Relaxed structures from a DFT study of O on N's site at the threading edge (a-type) dislocation in GaN (P63mc)

They can include metastable forms and reference structures, such as a clean host or a free molecule. Learned potentials proposed many of the starting structures, and made any amorphous part.

The defect in the dipole's cell (Ga340N339O, charge -1), relaxed in r2SCAN:
680
Lattice="27.1054 0 -0.0001 1.511 27.6512 -0.0001 0 0 10.3674" pbc="T T T"
Ga 19.523 1.542 0
Ga 16.195 1.603 0
Ga 22.858 1.595 0.001
Ga 12.823 1.768 0.001
Ga 26.249 1.758 0.003
Ga 2.557 1.942 0.003
Ga 9.428 1.951 0.002
Ga 5.997 2.128 -0.001
Ga 17.885 4.288 -0.001
Ga 21.162 4.276 0
Ga 4.122 4.739 0.004
Ga 7.868 4.755 0.004
Ga 19.524 7.014 -0.001
Ga 22.718 7.037 -0.001
Ga 1.945 7.353 -0.001
Ga 17.977 9.811 0
Ga 21.074 9.779 0
Ga 14.912 9.94 0.001
Ga 24.163 9.855 0.002
Ga 27.195 10.043 0.003
Ga 11.897 10.128 0.002
Ga 8.969 10.414 -0.001
Ga 25.593 12.759 0.001
Ga 13.501 12.893 0
Ga 1.444 13.057 0.001
Ga 10.527 13.121 0.002
Ga 4.452 13.265 0.003
Ga 7.514 13.284 0.003
Ga 12.075 15.86 0.002
Ga 2.898 15.973 0.005
Ga 9.044 16.012 0.005
Ga 5.97 16.054 0.005
Ga 13.675 18.606 0
Ga 1.291 18.688 0.005
Ga 10.611 18.747 0.005
Ga 4.387 18.797 0.006
Ga 7.506 18.816 0.006
Ga 15.444 21.309 0.003
Ga 26.625 21.358 0.01
Ga 2.704 21.499 0.005
Ga 9.104 21.548 0.004
Ga 12.289 21.456 0.002
Ga 5.905 21.564 0.005
Ga 21.058 23.638 0.006
Ga 24.573 23.921 0.006
Ga 14.123 24.092 -0.001
Ga 27.972 24.12 0.005
Ga 10.799 24.237 0.001
Ga 4.208 24.255 0.003
Ga 7.507 24.294 0.003
Ga 22.722 26.474 -0.001
Ga 15.94 26.659 0.001
Ga 26.148 26.67 0.005
Ga 12.55 26.847 0.002
Ga 2.45 26.853 0.004
Ga 5.838 27.003 0.002
Ga 9.175 27 0.001
N 17.978 9.817 1.946
N 21.077 9.782 1.945
N 24.169 9.86 1.946
N 14.907 9.952 1.948
N 11.879 10.142 1.948
N 27.212 10.052 1.946
N 3.036 10.375 1.928
N 8.944 10.416 1.928
N 5.989 10.649 1.905
N 19.526 12.565 1.932
N 22.573 12.587 1.933
N 16.501 12.703 1.94
N 25.584 12.773 1.941
N 13.508 12.912 1.945
N 1.438 13.066 1.94
N 10.532 13.133 1.941
N 4.439 13.292 1.934
N 7.527 13.312 1.934
N 21.035 15.302 1.904
N 18.043 15.43 1.926
N 24.028 15.47 1.932
N 15.078 15.682 1.94
N 26.979 15.782 1.941
N 12.083 15.878 1.944
N 2.891 15.989 1.943
N 9.056 16.03 1.944
N 5.972 16.068 1.944
N 19.571 18.12 1.88
N 22.493 18.119 1.908
N 16.679 18.438 1.925
N 25.377 18.501 1.932
N 13.672 18.622 1.944
N 1.298 18.699 1.947
N 10.616 18.759 1.948
N 18.547 21.143 1.909
N 23.522 21.185 1.948
N 19.522 1.525 1.966
N 16.195 1.583 1.966
N 22.857 1.571 1.967
N 12.82 1.747 1.966
N 26.253 1.731 1.967
N 2.563 1.917 1.97
N 9.423 1.93 1.969
N 5.997 2.095 1.977
N 17.884 4.276 1.961
N 21.164 4.262 1.961
N 24.471 4.335 1.963
N 14.59 4.369 1.963
N 0.731 4.498 1.967
N 11.245 4.535 1.966
N 4.17 4.711 1.975
N 7.82 4.729 1.976
N 19.525 7.009 1.955
N 22.732 7.031 1.955
N 16.325 7.073 1.956
N 25.954 7.145 1.957
N 13.123 7.21 1.958
N 2.093 7.361 1.956
N 9.895 7.412 1.956
N 5.213 7.797 1.955
N 6.782 7.807 1.956
N 4.39 18.804 1.95
N 7.51 18.823 1.95
N 15.452 21.307 1.957
N 26.624 21.354 1.965
N 2.704 21.493 1.959
N 9.107 21.544 1.957
N 12.293 21.455 1.955
N 5.907 21.558 1.958
N 21.032 23.62 1.979
N 17.499 23.881 1.963
N 24.582 23.906 1.972
N 14.121 24.07 1.961
N 27.977 24.094 1.965
N 4.21 24.235 1.964
N 10.801 24.22 1.962
N 7.509 24.278 1.963
N 19.351 26.451 1.97
N 22.717 26.452 1.971
N 15.937 26.636 1.966
N 26.15 26.642 1.969
N 2.452 26.824 1.968
N 12.55 26.821 1.965
N 5.836 26.978 1.969
N 9.179 26.977 1.969
Ga 19.923 19.953 2.44
Ga 22.16 19.962 2.42
Ga 17.853 0.66 2.591
Ga 21.193 0.66 2.592
Ga 14.474 0.823 2.593
Ga 24.588 0.824 2.596
Ga 0.891 1.006 2.598
Ga 11.086 1.007 2.595
Ga 4.31 1.178 2.594
Ga 7.681 1.179 2.594
Ga 16.221 3.432 2.593
Ga 19.522 3.373 2.593
Ga 22.83 3.418 2.594
Ga 12.885 3.587 2.594
Ga 26.185 3.567 2.595
Ga 2.483 3.756 2.6
Ga 9.501 3.772 2.599
Ga 5.996 3.972 2.6
Ga 17.911 6.12 2.593
Ga 21.135 6.105 2.594
Ga 14.69 6.214 2.593
Ga 24.372 6.176 2.594
Ga 0.527 6.334 2.594
Ga 11.452 6.377 2.593
Ga 3.818 6.534 2.596
Ga 8.177 6.555 2.596
Ga 16.405 8.916 2.595
Ga 19.521 8.85 2.594
Ga 22.649 8.871 2.595
Ga 25.755 8.983 2.598
Ga 13.326 9.055 2.597
Ga 1.7 9.187 2.6
Ga 10.293 9.245 2.6
Ga 4.611 9.554 2.594
Ga 7.379 9.57 2.594
Ga 21.058 11.615 2.59
Ga 17.982 11.653 2.591
Ga 24.129 11.697 2.593
Ga 14.946 11.798 2.594
Ga 27.151 11.897 2.595
Ga 11.947 11.995 2.594
Ga 3.007 12.198 2.595
Ga 8.973 12.239 2.596
Ga 5.988 12.406 2.596
Ga 19.516 14.388 2.581
Ga 22.572 14.411 2.583
Ga 16.499 14.541 2.588
Ga 25.584 14.61 2.592
Ga 13.523 14.764 2.591
Ga 1.438 14.9 2.594
Ga 10.528 14.966 2.595
Ga 4.447 15.098 2.598
Ga 7.507 15.118 2.598
Ga 21.04 17.105 2.557
Ga 18.057 17.259 2.568
Ga 24.02 17.298 2.581
Ga 15.124 17.531 2.585
Ga 26.941 17.623 2.59
Ga 12.108 17.716 2.593
Ga 2.866 17.813 2.597
Ga 5.954 17.889 2.597
Ga 9.049 17.854 2.596
Ga 16.951 20.257 2.583
Ga 25.117 20.314 2.599
Ga 1.143 20.521 2.598
Ga 13.833 20.453 2.592
Ga 4.32 20.63 2.596
Ga 10.679 20.589 2.593
Ga 7.504 20.652 2.595
Ga 19.152 22.895 2.575
Ga 22.933 22.915 2.596
Ga 15.748 23.121 2.585
Ga 26.336 23.16 2.592
Ga 2.574 23.318 2.593
Ga 12.424 23.284 2.589
Ga 5.869 23.39 2.593
Ga 9.141 23.377 2.592
Ga 21.034 25.521 2.586
Ga 17.598 25.71 2.59
Ga 24.481 25.727 2.596
Ga 14.202 25.899 2.592
Ga 27.894 25.918 2.597
Ga 4.173 26.07 2.595
Ga 7.507 26.119 2.593
Ga 10.835 26.059 2.593
N 17.914 6.124 4.547
N 21.129 6.111 4.547
N 14.713 6.214 4.546
N 24.348 6.181 4.547
N 0.447 6.325 4.544
N 11.536 6.364 4.544
N 3.561 6.492 4.525
N 8.439 6.512 4.525
N 19.517 8.842 4.539
N 16.405 8.904 4.539
N 22.643 8.863 4.539
N 13.343 9.039 4.539
N 25.74 8.97 4.538
N 1.662 9.167 4.535
N 10.334 9.221 4.536
N 4.539 9.538 4.506
N 7.454 9.554 4.506
N 17.97 11.632 4.531
N 21.057 11.597 4.53
N 24.139 11.676 4.532
N 14.938 11.78 4.535
N 27.158 11.88 4.536
N 11.942 11.974 4.538
N 3.004 12.191 4.527
N 8.979 12.231 4.528
N 5.99 12.369 4.516
N 19.501 14.353 4.513
N 22.587 14.375 4.515
N 16.491 14.526 4.526
N 25.593 14.597 4.53
N 13.513 14.743 4.536
N 1.447 14.887 4.533
N 10.52 14.954 4.536
N 4.455 15.08 4.532
N 7.5 15.1 4.533
N 21.037 17.02 4.474
N 18.079 17.25 4.497
N 23.995 17.293 4.511
N 15.139 17.515 4.532
N 26.929 17.61 4.535
N 12.112 17.704 4.54
N 2.863 17.804 4.54
N 9.046 17.845 4.541
N 5.951 17.882 4.541
N 20.241 19.864 4.499
N 21.813 19.877 4.497
N 17.11 20.249 4.536
N 13.884 20.448 4.548
N 10.693 20.588 4.548
N 7.503 20.654 4.549
N 17.848 0.689 4.56
N 21.197 0.691 4.56
N 14.473 0.849 4.557
N 24.587 0.853 4.559
N 0.89 1.036 4.561
N 11.086 1.032 4.559
N 4.315 1.212 4.565
N 7.677 1.21 4.564
N 16.22 3.449 4.554
N 19.521 3.391 4.555
N 22.829 3.439 4.555
N 12.892 3.602 4.555
N 26.177 3.587 4.556
N 2.471 3.77 4.564
N 9.515 3.783 4.563
N 5.997 4.032 4.576
N 24.955 20.304 4.552
N 28.198 20.521 4.553
N 4.304 20.634 4.55
N 19.2 22.931 4.551
N 22.866 22.957 4.566
N 15.772 23.133 4.553
N 26.311 23.177 4.558
N 2.566 23.335 4.556
N 12.431 23.296 4.553
N 5.867 23.405 4.554
N 9.142 23.39 4.553
N 21.033 25.568 4.565
N 17.602 25.735 4.559
N 24.473 25.754 4.564
N 14.204 25.922 4.557
N 27.89 25.945 4.56
N 4.175 26.098 4.56
N 7.507 26.14 4.558
N 10.832 26.083 4.558
Ga 4.885 7.716 5.09
Ga 7.111 7.73 5.091
Ga 19.523 1.545 5.184
Ga 16.193 1.605 5.184
Ga 22.859 1.597 5.185
Ga 12.824 1.767 5.185
Ga 26.247 1.755 5.187
Ga 2.556 1.939 5.187
Ga 9.429 1.949 5.185
Ga 5.996 2.126 5.183
Ga 17.885 4.288 5.183
Ga 21.162 4.277 5.183
Ga 14.597 4.382 5.181
Ga 24.463 4.353 5.183
Ga 0.709 4.511 5.181
Ga 11.267 4.544 5.18
Ga 4.121 4.738 5.188
Ga 7.868 4.754 5.187
Ga 19.524 7.014 5.183
Ga 22.719 7.037 5.183
Ga 16.338 7.075 5.182
Ga 25.908 7.148 5.182
Ga 13.171 7.208 5.181
Ga 1.944 7.354 5.183
Ga 10.045 7.401 5.183
Ga 17.976 9.811 5.184
Ga 21.074 9.779 5.184
Ga 14.913 9.944 5.185
Ga 24.164 9.856 5.186
Ga 27.193 10.048 5.187
Ga 11.898 10.13 5.186
Ga 3.012 10.376 5.183
Ga 8.97 10.415 5.183
Ga 5.99 10.575 5.172
Ga 19.521 12.553 5.181
Ga 22.579 12.576 5.183
Ga 16.498 12.697 5.181
Ga 25.587 12.771 5.185
Ga 13.503 12.896 5.184
Ga 1.442 13.06 5.186
Ga 10.528 13.123 5.186
Ga 4.451 13.266 5.186
Ga 7.514 13.285 5.187
Ga 21.039 15.272 5.176
Ga 18.055 15.431 5.172
Ga 24.018 15.478 5.18
Ga 15.079 15.666 5.181
Ga 26.979 15.772 5.186
Ga 12.079 15.862 5.186
Ga 2.895 15.974 5.189
Ga 9.046 16.014 5.189
Ga 5.969 16.055 5.189
Ga 19.65 18.104 5.16
Ga 22.413 18.131 5.169
Ga 16.731 18.416 5.181
Ga 25.328 18.479 5.195
Ga 13.696 18.604 5.186
Ga 1.272 18.684 5.192
Ga 10.62 18.747 5.189
Ga 4.379 18.796 5.191
Ga 7.506 18.816 5.19
Ga 18.845 21.098 5.175
Ga 23.2 21.116 5.195
Ga 15.561 21.287 5.175
Ga 26.51 21.334 5.185
Ga 2.664 21.492 5.188
Ga 9.114 21.545 5.187
Ga 12.328 21.45 5.184
Ga 5.895 21.561 5.188
Ga 21.037 23.681 5.19
Ga 17.526 23.884 5.184
Ga 24.55 23.905 5.194
Ga 14.139 24.078 5.183
Ga 27.955 24.103 5.189
Ga 4.201 24.248 5.187
Ga 10.805 24.231 5.185
Ga 7.507 24.29 5.186
Ga 19.35 26.479 5.183
Ga 22.72 26.482 5.185
Ga 15.943 26.656 5.185
Ga 26.142 26.663 5.189
Ga 2.445 26.846 5.188
Ga 12.553 26.841 5.185
Ga 5.836 26.999 5.186
Ga 9.176 26.997 5.185
N 19.522 1.525 7.149
N 12.82 1.747 7.15
N 17.884 4.276 7.145
N 21.164 4.262 7.145
N 24.471 4.335 7.147
N 14.59 4.369 7.147
N 11.246 4.535 7.15
N 19.525 7.009 7.138
N 22.732 7.031 7.139
N 16.325 7.073 7.14
N 25.954 7.145 7.141
N 13.123 7.21 7.141
N 2.093 7.361 7.139
N 9.895 7.412 7.14
N 5.212 7.797 7.139
N 6.781 7.807 7.139
N 17.978 9.816 7.129
N 21.077 9.781 7.128
N 24.17 9.86 7.13
N 14.907 9.952 7.131
N 11.879 10.142 7.131
N 27.211 10.053 7.129
N 3.036 10.376 7.112
N 8.944 10.416 7.112
N 5.989 10.65 7.089
N 19.525 12.564 7.117
N 22.573 12.586 7.118
N 16.501 12.702 7.122
N 25.583 12.774 7.123
N 13.507 12.913 7.129
N 1.437 13.066 7.124
N 10.532 13.133 7.125
N 4.439 13.292 7.118
N 7.527 13.312 7.118
N 21.036 15.298 7.098
N 18.041 15.429 7.104
N 24.026 15.473 7.108
N 15.077 15.682 7.124
N 26.978 15.784 7.126
N 12.083 15.878 7.128
N 2.89 15.99 7.127
N 9.056 16.03 7.128
N 5.971 16.068 7.128
N 19.568 18.11 7.066
N 22.486 18.134 7.071
N 16.68 18.438 7.117
N 25.372 18.5 7.127
N 13.672 18.621 7.127
N 1.294 18.697 7.131
N 4.388 18.803 7.133
N 7.51 18.823 7.133
N 10.616 18.758 7.132
N 18.57 21.138 7.096
N 23.463 21.164 7.106
N 15.46 21.307 7.118
N 26.607 21.352 7.125
N 2.697 21.492 7.137
N 9.107 21.544 7.138
N 12.295 21.455 7.133
N 5.905 21.558 7.139
N 17.499 23.878 7.15
N 14.122 24.069 7.143
N 27.975 24.091 7.148
N 4.209 24.233 7.147
N 10.801 24.22 7.145
N 7.508 24.278 7.146
N 15.937 26.636 7.149
N 12.55 26.821 7.148
N 16.195 1.583 7.15
N 22.857 1.571 7.151
N 26.253 1.73 7.151
N 2.563 1.917 7.154
N 9.423 1.93 7.153
N 5.997 2.094 7.16
N 0.73 4.498 7.15
N 4.169 4.711 7.159
N 7.82 4.729 7.159
N 21.026 23.622 7.169
N 24.578 23.898 7.156
N 19.351 26.451 7.155
N 22.716 26.45 7.157
N 26.149 26.639 7.152
N 2.451 26.823 7.15
N 5.835 26.977 7.153
N 9.179 26.977 7.152
Ga 21.041 17.11 7.738
Ga 19.921 19.933 7.698
Ga 17.853 0.66 7.776
Ga 21.193 0.658 7.777
Ga 14.474 0.823 7.777
Ga 24.587 0.822 7.779
Ga 0.891 1.006 7.781
Ga 11.086 1.007 7.778
Ga 4.31 1.178 7.778
Ga 7.681 1.179 7.777
Ga 16.221 3.432 7.777
Ga 19.522 3.373 7.777
Ga 22.829 3.417 7.778
Ga 12.885 3.587 7.777
Ga 26.185 3.566 7.779
Ga 2.483 3.756 7.784
Ga 9.501 3.772 7.782
Ga 5.996 3.972 7.784
Ga 17.911 6.12 7.777
Ga 21.135 6.105 7.777
Ga 14.69 6.214 7.777
Ga 24.372 6.176 7.777
Ga 0.527 6.334 7.777
Ga 11.452 6.377 7.777
Ga 3.818 6.534 7.779
Ga 8.177 6.555 7.78
Ga 16.405 8.916 7.779
Ga 19.521 8.85 7.778
Ga 22.649 8.871 7.779
Ga 25.755 8.983 7.781
Ga 13.326 9.055 7.781
Ga 1.699 9.188 7.783
Ga 10.293 9.245 7.783
Ga 4.611 9.554 7.778
Ga 7.378 9.57 7.777
Ga 21.058 11.615 7.774
Ga 17.981 11.653 7.775
Ga 24.13 11.696 7.777
Ga 14.946 11.798 7.777
Ga 27.151 11.898 7.778
Ga 11.947 11.995 7.778
Ga 3.006 12.198 7.78
Ga 8.973 12.239 7.779
Ga 5.988 12.406 7.78
Ga 19.512 14.388 7.767
Ga 22.576 14.41 7.769
Ga 16.499 14.54 7.769
Ga 25.581 14.612 7.775
Ga 13.522 14.763 7.775
Ga 1.437 14.901 7.779
Ga 10.528 14.967 7.779
Ga 4.446 15.098 7.782
Ga 7.506 15.118 7.782
Ga 18.059 17.254 7.763
Ga 24.005 17.302 7.776
Ga 15.122 17.531 7.772
Ga 26.938 17.624 7.782
Ga 12.108 17.717 7.777
Ga 2.864 17.814 7.782
Ga 5.953 17.89 7.781
Ga 9.049 17.854 7.78
Ga 22.175 19.938 7.846
Ga 16.95 20.264 7.764
Ga 25.1 20.322 7.78
Ga 1.134 20.523 7.773
Ga 13.835 20.455 7.766
Ga 4.317 20.631 7.776
Ga 10.679 20.589 7.773
Ga 7.503 20.652 7.776
Ga 19.149 22.884 7.773
Ga 22.93 22.903 7.791
Ga 15.747 23.117 7.766
Ga 26.337 23.156 7.776
Ga 2.573 23.317 7.776
Ga 12.423 23.283 7.771
Ga 5.868 23.39 7.776
Ga 9.141 23.377 7.775
Ga 21.033 25.517 7.776
Ga 17.598 25.708 7.772
Ga 24.48 25.722 7.779
Ga 14.202 25.899 7.774
Ga 27.893 25.917 7.778
Ga 4.172 26.07 7.777
Ga 7.507 26.119 7.776
Ga 10.835 26.059 7.775
O 19.524 19.738 9.582
N 17.849 0.683 9.744
N 21.195 0.686 9.745
N 14.473 0.85 9.741
N 24.589 0.858 9.742
N 0.892 1.041 9.744
N 11.085 1.036 9.743
N 4.316 1.214 9.748
N 7.676 1.213 9.748
N 16.221 3.448 9.738
N 19.521 3.389 9.738
N 22.828 3.438 9.739
N 12.892 3.603 9.739
N 26.177 3.589 9.739
N 2.471 3.772 9.747
N 9.514 3.784 9.747
N 17.915 6.123 9.731
N 21.128 6.11 9.731
N 14.713 6.213 9.73
N 24.347 6.18 9.73
N 0.447 6.325 9.727
N 11.536 6.363 9.728
N 3.562 6.492 9.708
N 8.439 6.512 9.709
N 19.518 8.842 9.722
N 16.406 8.903 9.723
N 22.643 8.862 9.722
N 13.341 9.036 9.723
N 25.74 8.968 9.722
N 1.664 9.164 9.719
N 10.333 9.22 9.72
N 4.54 9.537 9.69
N 7.454 9.553 9.69
N 17.971 11.632 9.715
N 21.056 11.597 9.713
N 24.138 11.675 9.716
N 14.933 11.773 9.718
N 27.164 11.872 9.718
N 11.94 11.972 9.721
N 3.006 12.189 9.711
N 8.978 12.23 9.712
N 5.99 12.368 9.7
N 19.501 14.359 9.699
N 22.587 14.38 9.701
N 16.474 14.507 9.708
N 25.609 14.576 9.712
N 13.506 14.738 9.719
N 1.453 14.883 9.717
N 10.517 14.951 9.719
N 4.458 15.078 9.716
N 7.5 15.098 9.716
N 21.042 17.063 9.66
N 18.025 17.204 9.69
N 24.048 17.241 9.698
N 15.108 17.507 9.715
N 26.956 17.604 9.721
N 12.097 17.701 9.723
N 2.877 17.801 9.724
N 9.041 17.842 9.724
N 5.955 17.88 9.724
N 22.33 19.844 9.71
N 16.896 20.27 9.716
N 25.174 20.333 9.722
N 1.167 20.526 9.729
N 13.812 20.451 9.724
N 4.328 20.634 9.731
N 10.67 20.588 9.729
N 7.503 20.654 9.731
N 19.164 22.895 9.744
N 15.743 23.145 9.738
N 26.344 23.195 9.745
N 2.579 23.343 9.74
N 12.419 23.302 9.737
N 5.87 23.408 9.738
N 9.139 23.392 9.737
N 17.598 25.737 9.74
N 24.484 25.767 9.745
N 14.198 25.932 9.739
N 27.899 25.958 9.742
N 4.179 26.104 9.743
N 7.507 26.143 9.741
N 10.829 26.087 9.741
N 5.998 4.033 9.76
N 22.921 22.963 9.756
N 21.032 25.544 9.753
Ga 4.885 7.715 10.274
Ga 7.111 7.729 10.274
Ga 21.04 15.295 10.348
Ga 19.598 18.061 10.342
Ga 22.476 18.143 10.349
Ga 16.695 18.419 10.349
Ga 18.579 21.107 10.342
Ga 14.598 4.381 10.365
Ga 24.463 4.352 10.366
Ga 0.709 4.512 10.365
Ga 11.267 4.544 10.363
Ga 16.338 7.074 10.366
Ga 25.908 7.147 10.366
Ga 13.17 7.207 10.364
Ga 10.045 7.4 10.366
Ga 3.012 10.375 10.366
Ga 5.99 10.574 10.355
Ga 19.522 12.556 10.364
Ga 22.577 12.579 10.366
Ga 16.492 12.686 10.366
Ga 18.033 15.407 10.36
Ga 24.038 15.458 10.366
Ga 15.071 15.661 10.362
Ga 26.984 15.769 10.366
Ga 25.35 18.492 10.353
Ga 23.438 21.119 10.363
Ga 17.507 23.893 10.365
Ga 19.352 26.47 10.366
